Relaxed structures: Pnma NiSi(001) on P63/mmc WS2(0001)

5 cells of NiSi(001) on 10 of WS2(0001), with [1-20] along [5-4-10]; the film is strained by +2.3% and −0.1% in the plane and −1.1% along its normal. The learned potential PET-MAD placed the film on the substrate, for up to three pairs of terminations. DFT then relaxed up to 6 Å on each side of the interface, with the rest of the substrate held and the rest of the film rigid, and the same atoms of each slab alone.

The interface (50 Ni, 80 S, 50 Si and 40 W atoms), relaxed in r2SCAN+rVV10:
220
Lattice="-1.5837 8.2292 0 -9.5022 -5.4861 0 0 0 50.4" pbc="T T F"
S -9.501 -1.83 7.101
S -6.334 -1.83 7.101
S -7.917 0.913 7.101
S -4.75 0.913 7.101
S -1.583 0.913 7.101
S -9.501 3.656 7.101
S -6.334 3.656 7.101
S -3.166 3.656 7.101
S -4.75 6.4 7.101
S -1.583 6.399 7.101
W -9.503 -3.659 8.663
W -7.919 -0.916 8.663
W -4.752 -0.916 8.663
W -9.503 1.827 8.663
W -6.335 1.827 8.663
W -3.168 1.827 8.663
W -7.919 4.57 8.663
W -4.752 4.57 8.663
W -1.584 4.57 8.663
W -3.168 7.314 8.663
S -7.918 -4.572 10.225
S -9.502 -1.829 10.225
S -6.335 -1.829 10.225
S -3.167 -1.829 10.225
S -7.918 0.914 10.225
S -4.751 0.914 10.225
S -1.584 0.914 10.225
S -6.335 3.657 10.225
S -3.167 3.657 10.225
S -1.584 6.4 10.225
S -9.502 -3.657 13.278
S -6.335 -3.657 13.278
S -7.918 -0.914 13.278
S -4.751 -0.914 13.278
S -1.584 -0.914 13.278
S -9.502 1.829 13.278
S -6.335 1.829 13.278
S -3.167 1.829 13.278
S -4.751 4.572 13.278
S -1.584 4.572 13.278
W -7.918 -4.572 14.839
W -9.502 -1.829 14.839
W -6.335 -1.829 14.839
W -3.167 -1.829 14.839
W -7.918 0.914 14.839
W -4.751 0.914 14.839
W -1.584 0.914 14.839
W -6.335 3.657 14.839
W -3.167 3.657 14.839
W -1.584 6.401 14.839
S -9.502 -3.657 16.401
S -6.335 -3.657 16.401
S -7.918 -0.914 16.401
S -4.751 -0.914 16.401
S -1.584 -0.914 16.401
S -9.502 1.829 16.401
S -6.335 1.829 16.401
S -3.167 1.829 16.401
S -4.751 4.572 16.401
S -1.584 4.572 16.401
S -7.918 -4.572 19.487
S -9.502 -1.829 19.487
S -6.335 -1.829 19.487
S -3.167 -1.829 19.487
S -7.918 0.914 19.487
S -4.751 0.914 19.487
S -1.584 0.914 19.487
S -6.335 3.657 19.487
S -3.167 3.657 19.487
S -1.584 6.401 19.487
W -9.502 -3.657 21.049
W -6.335 -3.657 21.049
W -7.918 -0.914 21.049
W -4.751 -0.914 21.049
W -1.584 -0.914 21.049
W -9.502 1.829 21.049
W -6.335 1.829 21.049
W -3.167 1.829 21.049
W -4.751 4.572 21.049
W -1.584 4.572 21.049
S -7.918 -4.572 22.611
S -9.502 -1.829 22.611
S -6.335 -1.829 22.611
S -3.167 -1.829 22.611
S -7.918 0.914 22.611
S -4.751 0.914 22.611
S -1.584 0.914 22.611
S -6.335 3.657 22.611
S -3.167 3.657 22.611
S -1.584 6.401 22.611
S -9.479 -3.67 25.65
S -1.578 -0.909 25.617
S -1.574 4.581 25.62
S -6.334 -3.637 25.671
S -7.918 -0.911 25.664
S -4.779 -0.886 25.652
S -9.472 1.83 25.679
S -3.167 1.842 25.652
S -6.342 1.854 25.659
S -4.781 4.585 25.655
W -7.891 -4.553 27.233
W -9.52 -1.832 27.202
W -6.343 -1.824 27.239
W -3.173 -1.789 27.188
W -7.885 0.906 27.243
W -1.562 0.894 27.199
W -4.774 0.951 27.22
W -6.365 3.667 27.241
W -3.151 3.696 27.191
W -1.595 6.393 27.199
S -3.151 1.863 28.736
S -9.494 -3.692 28.794
S -7.961 -0.946 28.796
S -4.748 -0.876 28.773
S -9.489 1.786 28.776
S -4.77 4.627 28.756
S -1.582 4.585 28.781
S -3.175 7.309 28.774
S -6.332 -3.628 28.879
S -6.299 1.866 28.855
Si -9.293 0.951 31.012
Si -3.213 2.245 31.035
Si -0.205 0.799 31.248
Si -5.316 4.852 31.167
Ni -6.107 -3.336 31.357
Ni -8.678 -1.165 31.442
Ni -5.373 2.614 31.501
Si -6.422 -1.024 31.617
Ni -2.407 0.242 31.639
Ni -1.909 6.785 31.61
Ni -7.315 0.931 32.076
Ni -1.232 2.548 32.101
Ni -3.353 4.233 32.085
Ni -4.413 -1.551 32.213
Ni -9.406 2.835 32.204
Si -8.191 -3.097 32.519
Si -4.662 0.705 32.484
Si -1.192 4.769 32.608
Si -3.795 6.482 32.631
Si -7.2 3.1 32.718
Si -8.207 -0.515 33.624
Si -4.713 3.185 33.635
Si -5.656 -2.769 33.651
Si -2.13 1.135 33.697
Si -10.68 1.674 33.735
Ni -9.311 -4.269 34.144
Ni -5.87 -0.473 34.117
Ni -2.352 3.389 34.232
Ni -4.88 5.464 34.235
Ni -8.354 1.75 34.252
Ni -7.606 -2.38 34.825
Ni -4.091 1.385 34.839
Ni -1.583 -0.756 34.881
Ni -10.111 -0.215 34.862
Ni -6.636 3.63 34.888
Si -9.956 -2.511 35.449
Si -3.947 -0.897 35.431
Si -6.45 1.314 35.446
Si -9.021 3.554 35.456
Si -2.98 5.172 35.473
Si -6.445 -1.152 36.375
Si -0.427 0.494 36.375
Si -8.979 1.042 36.375
Si -2.961 2.688 36.375
Si -5.495 4.883 36.375
Ni -6.277 -3.456 36.943
Ni -8.811 -1.261 36.943
Ni -2.793 0.385 36.943
Ni -5.327 2.579 36.943
Ni -1.843 6.419 36.943
Ni -4.534 -1.535 37.633
Ni -7.068 0.659 37.633
Ni -1.05 2.305 37.633
Ni -9.602 2.854 37.633
Ni -3.584 4.499 37.633
Si -8.187 -3.074 38.199
Si -4.703 0.767 38.199
Si -7.237 2.961 38.199
Si -1.219 4.607 38.199
Si -3.753 6.801 38.199
Si -5.676 -2.799 39.117
Si -8.21 -0.605 39.117
Si -2.192 1.041 39.117
Si -10.744 1.59 39.117
Si -4.726 3.236 39.117
Ni -9.33 -4.345 39.691
Ni -5.846 -0.504 39.691
Ni -8.38 1.69 39.691
Ni -2.362 3.336 39.691
Ni -4.896 5.53 39.691
Ni -7.573 -2.404 40.364
Ni -1.555 -0.758 40.364
Ni -10.107 -0.209 40.364
Ni -4.089 1.437 40.364
Ni -6.623 3.631 40.364
Si -9.921 -2.498 40.878
Si -3.903 -0.852 40.878
Si -6.437 1.343 40.878
Si -8.971 3.537 40.878
Si -2.953 5.183 40.878
Si -6.436 -1.142 41.916
Si -0.417 0.504 41.916
Si -8.969 1.053 41.916
Si -2.951 2.699 41.916
Si -5.485 4.893 41.916
Ni -6.235 -3.408 42.368
Ni -8.769 -1.214 42.368
Ni -2.751 0.432 42.368
Ni -5.285 2.626 42.368
Ni -1.801 6.467 42.368
Ni -4.453 -1.453 43.03
Ni -6.987 0.742 43.03
Ni -0.969 2.388 43.03
Ni -9.521 2.936 43.03
Ni -3.503 4.582 43.03
Si -8.205 -3.089 43.393
Si -4.721 0.751 43.393
Si -7.255 2.946 43.393
Si -1.237 4.592 43.393
Si -3.771 6.786 43.393

The strained slab of Pnma NiSi(001) alone (50 Ni and 50 Si atoms), relaxed in r2SCAN+rVV10:
100
Lattice="-1.5837 8.2292 0 -9.5022 -5.4861 0 0 0 25.6" pbc="T T F"
Si -6.781 -1.441 6.512
Si -0.702 0.038 6.542
Si -8.793 1.24 6.859
Si -5.385 5.225 6.988
Si -2.917 2.662 7.108
Ni -6.033 -3.455 7.173
Ni -8.87 -1.01 7.157
Ni -2.799 0.462 7.18
Ni -5.343 2.934 7.245
Ni -1.495 6.275 7.211
Ni -4.841 -1.197 7.651
Ni -6.859 0.52 7.717
Ni -0.775 2.043 7.659
Ni -9.799 3.041 7.7
Ni -3.512 4.58 7.892
Si -8.1 -2.968 8.23
Si -7.366 2.818 8.171
Si -1.253 4.322 8.231
Si -3.68 6.809 8.187
Si -4.708 0.981 8.309
Si -5.657 -2.667 9.263
Si -8.143 -0.567 9.283
Si -2.138 1.024 9.264
Si -10.722 1.661 9.288
Si -4.709 3.324 9.391
Ni -9.311 -4.304 9.848
Ni -8.397 1.705 9.806
Ni -2.353 3.285 9.834
Ni -4.928 5.613 9.783
Ni -5.825 -0.422 9.862
Ni -7.585 -2.413 10.501
Ni -1.57 -0.783 10.505
Ni -10.117 -0.215 10.476
Ni -4.093 1.434 10.521
Ni -6.698 3.679 10.497
Si -9.946 -2.505 11.091
Si -3.937 -0.856 11.091
Si -6.485 1.367 11.086
Si -9.013 3.517 11.087
Si -2.991 5.156 11.055
Si -6.453 -1.143 12.008
Si -0.435 0.502 12.008
Si -8.987 1.051 12.008
Si -2.969 2.697 12.008
Si -5.503 4.891 12.008
Ni -6.285 -3.447 12.576
Ni -8.819 -1.252 12.576
Ni -2.801 0.393 12.576
Ni -5.335 2.588 12.576
Ni -1.851 6.428 12.576
Ni -4.543 -1.527 13.267
Ni -7.077 0.668 13.267
Ni -1.058 2.314 13.267
Ni -9.611 2.862 13.267
Ni -3.592 4.508 13.267
Si -8.195 -3.065 13.832
Si -4.711 0.776 13.832
Si -7.245 2.97 13.832
Si -1.227 4.616 13.832
Si -3.761 6.81 13.832
Si -5.684 -2.79 14.751
Si -8.218 -0.596 14.751
Si -2.2 1.05 14.751
Si -10.752 1.599 14.751
Si -4.734 3.244 14.751
Ni -9.338 -4.336 15.325
Ni -5.854 -0.495 15.325
Ni -8.388 1.699 15.325
Ni -2.37 3.345 15.325
Ni -4.904 5.539 15.325
Ni -7.581 -2.395 15.998
Ni -1.563 -0.749 15.998
Ni -10.115 -0.2 15.998
Ni -4.097 1.445 15.998
Ni -6.631 3.64 15.998
Si -9.929 -2.489 16.512
Si -3.911 -0.843 16.512
Si -6.445 1.352 16.512
Si -8.979 3.546 16.512
Si -2.961 5.192 16.512
Si -6.444 -1.133 17.549
Si -0.426 0.513 17.549
Si -8.978 1.061 17.549
Si -2.96 2.707 17.549
Si -5.493 4.902 17.549
Ni -6.244 -3.4 18.001
Ni -8.778 -1.205 18.001
Ni -2.76 0.441 18.001
Ni -5.293 2.635 18.001
Ni -1.809 6.475 18.001
Ni -4.462 -1.444 18.664
Ni -6.996 0.751 18.664
Ni -0.978 2.396 18.664
Ni -9.53 2.945 18.664
Ni -3.512 4.591 18.664
Si -8.213 -3.08 19.026
Si -4.729 0.76 19.026
Si -7.263 2.955 19.026
Si -1.245 4.601 19.026
Si -3.779 6.795 19.026
